Relaxed crystal structures

Mn2VS3 (P63/mcm), relaxed in r2SCAN+rVV10:
{"group": "P6_3/mcm", "cell": {"a": 6.178, "c": 5.975}, "sites": [["V", "2b", 0, 0, 0], ["Mn", "4d", "1/3", "2/3", 0], ["S", "6g", 0.33, 0, 0.25]]}

V2SeS (P-6m2), relaxed in r2SCAN+rVV10:
{"group": "P-6m2", "cell": {"a": 3.619, "c": 5.94}, "sites": [["V", "2g", 0, 0, 0.2361], ["S", "1c", "1/3", "2/3", 0], ["Se", "1f", "2/3", "1/3", 0.5]]}

Cr2VS3 (P63/mcm), relaxed in r2SCAN+rVV10:
{"group": "P6_3/mcm", "cell": {"a": 6.099, "c": 5.866}, "sites": [["Cr", "4d", "1/3", "2/3", 0], ["V", "2b", 0, 0, 0], ["S", "6g", 0.3353, 0, 0.25]]}

CuFe2VS4 (P-42m), relaxed in r2SCAN:
{"group": "P-42m", "cell": {"a": 5.407, "c": 5.395}, "sites": [["V", "1a", 0, 0, 0], ["Fe", "2e", 0.5, 0, 0], ["Cu", "1c", 0, 0, 0.5], ["S", "4n", 0.2399, 0.2399, 0.2378]]}

CuFe2VS4 (Fmm2), relaxed in r2SCAN+rVV10:
{"group": "Fmm2", "cell": {"a": 7.606, "b": 7.59, "c": 10.378}, "sites": [["V", "4a", 0, 0, 0], ["Cu", "4a", 0, 0, 0.2621], ["Fe", "8b", 0.25, 0.25, 0.0072], ["S", "8d", 0.2386, 0, 0.1283], ["S", "8c", 0, 0.2496, 0.886]]}

LiFe2VS4 (Fmm2), relaxed in r2SCAN+rVV10:
{"group": "Fmm2", "cell": {"a": 7.458, "b": 7.799, "c": 10.867}, "sites": [["V", "4a", 0, 0, 0], ["Li", "4a", 0, 0, 0.2726], ["Fe", "8b", 0.25, 0.25, 0.0091], ["S", "8d", 0.2424, 0, 0.1201], ["S", "8c", 0, 0.2359, 0.8873]]}

LiFe2VS4 (P-42m), relaxed in r2SCAN+rVV10:
{"group": "P-42m", "cell": {"a": 5.402, "c": 5.32}, "sites": [["V", "1a", 0, 0, 0], ["Fe", "2e", 0.5, 0, 0], ["Li", "1b", 0.5, 0.5, 0.5], ["S", "4n", 0.2389, 0.2389, 0.2357]]}

LiCo2VS4 (Fmm2), relaxed in r2SCAN:
{"group": "Fmm2", "cell": {"a": 7.236, "b": 7.804, "c": 11.155}, "sites": [["V", "4a", 0, 0, 0], ["Li", "4a", 0, 0, 0.2764], ["Co", "8b", 0.25, 0.25, 0.0235], ["S", "8d", 0.2419, 0, 0.1218], ["S", "8c", 0, 0.2409, 0.8993]]}

CuCo2VS4 (Cmm2), relaxed in r2SCAN:
{"group": "Cmm2", "cell": {"a": 7.257, "b": 7.773, "c": 5.354}, "sites": [["V", "2a", 0, 0, 0], ["Cu", "2a", 0, 0, 0.5125], ["Co", "4c", 0.25, 0.25, 0.0333], ["S", "4d", 0.2473, 0, 0.2444], ["S", "4e", 0, 0.2385, 0.775]]}

NaFe2VS4 (Cm), relaxed in r2SCAN+rVV10:
{"group": "Cm", "cell": {"a": 7.538, "b": 7.638, "c": 6.174, "beta": 104.97}, "sites": [["V", "2a", 0, 0, 0], ["Fe", "4b", 0.2521, 0.2478, 0.0022], ["S", "2a", 0.2842, 0, 0.2144], ["S", "2a", 0.8013, 0, 0.2077], ["S", "4b", 0.9541, 0.2371, 0.784], ["Na", "2a", 0.6194, 0, 0.5489]]}

TlFe2VS4 (Cm), relaxed in r2SCAN+rVV10:
{"group": "Cm", "cell": {"a": 7.741, "b": 7.526, "c": 6.955, "beta": 105.19}, "sites": [["V", "2a", 0, 0, 0], ["Fe", "4b", 0.2502, 0.2492, -0.0015], ["S", "2a", 0.2772, 0, 0.1897], ["S", "2a", 0.8102, 0, 0.1882], ["S", "4b", 0.9552, 0.2436, 0.8125], ["Tl", "2a", 0.6297, 0, 0.5382]]}

LiMnVS3 (R3c), relaxed in r2SCAN:
{"group": "R3c", "cell": {"a": 6.117, "c": 17.607}, "sites": [["V", "6a", 0, 0, 0], ["Li", "6a", 0, 0, 0.1635], ["Mn", "6a", 0, 0, 0.3238], ["S", "18b", 0.3469, 0.0087, 0.245]]}

Fe2VS3 (C2/c), relaxed in r2SCAN:
{"group": "C2/c", "cell": {"a": 10.4, "b": 6.047, "c": 5.783, "beta": 90.28}, "sites": [["V", "4a", 0, 0, 0], ["Fe", "8f", 0.3375, 0.0251, -0.0001], ["S", "4e", 0, 0.3309, 0.25], ["S", "8f", 0.3337, 0.3332, 0.2567]]}

MgV4S5 (P-1), relaxed in r2SCAN+rVV10:
{"group": "P-1", "cell": {"a": 5.067, "b": 6.042, "c": 6.243, "alpha": 82.5, "beta": 66.98, "gamma": 67.81}, "sites": [["Mg", "1a", 0, 0, 0], ["V", "2i", 0.2068, 0.2, 0.4048], ["V", "2i", 0.4093, 0.3996, 0.8007], ["S", "1d", 0.5, 0, 0], ["S", "2i", 0.0956, 0.5935, 0.2016], ["S", "2i", 0.2964, 0.7956, 0.5967]]}
